Relaxed crystal structures

RbKSn2O3 (R-3m), relaxed in r2SCAN+rVV10:
{"group": "R-3m", "cell": {"a": 6.05, "c": 14.386}, "sites": [["Rb", "3a", 0, 0, 0], ["K", "3b", 0, 0, 0.5], ["Sn", "6c", 0, 0, 0.2597], ["O", "9e", 0.5, 0, 0]]}

RbKSn2O3 (R-3m), relaxed in r2SCAN+rVV10:
{"group": "R-3m", "cell": {"a": 6.002, "c": 14.655}, "sites": [["K", "3a", 0, 0, 0], ["Rb", "3b", 0, 0, 0.5], ["Sn", "6c", 0, 0, 0.2602], ["O", "9e", 0.5, 0, 0]]}

K3NaSn4O6 (R3), relaxed in r2SCAN+rVV10:
{"group": "R3", "cell": {"a": 11.519, "c": 7.067}, "sites": [["Na", "3a", 0, 0, 0.45], ["K", "9b", 0.994, 0.4858, 0.5172], ["Sn", "3a", 0, 0, 1.0051], ["Sn", "9b", 0.8305, 0.1665, 0.6803], ["O", "9b", 0.0984, 0.1721, 0.1632], ["O", "9b", 0.2292, 0.9981, 0.5218]]}

CaSn2N2 (R-3m), relaxed in r2SCAN+rVV10:
{"group": "R-3m", "cell": {"a": 3.344, "c": 28.281}, "sites": [["Ca", "3a", 0, 0, 0], ["Sn", "6c", 0, 0, 0.2356], ["N", "6c", 0, 0, 0.3873]]}

K2Sn2O3 (P41212), relaxed in r2SCAN+rVV10:
{"group": "P4_12_12", "cell": {"a": 5.893, "c": 16.582}, "sites": [["K", "8b", 0.4854, 0.0035, 0.0021], ["Sn", "8b", 0.0116, -0.0112, 0.122], ["O", "4a", 0.9685, 0.9685, 0], ["O", "8b", 0.2344, 0.2533, 0.1215]]}
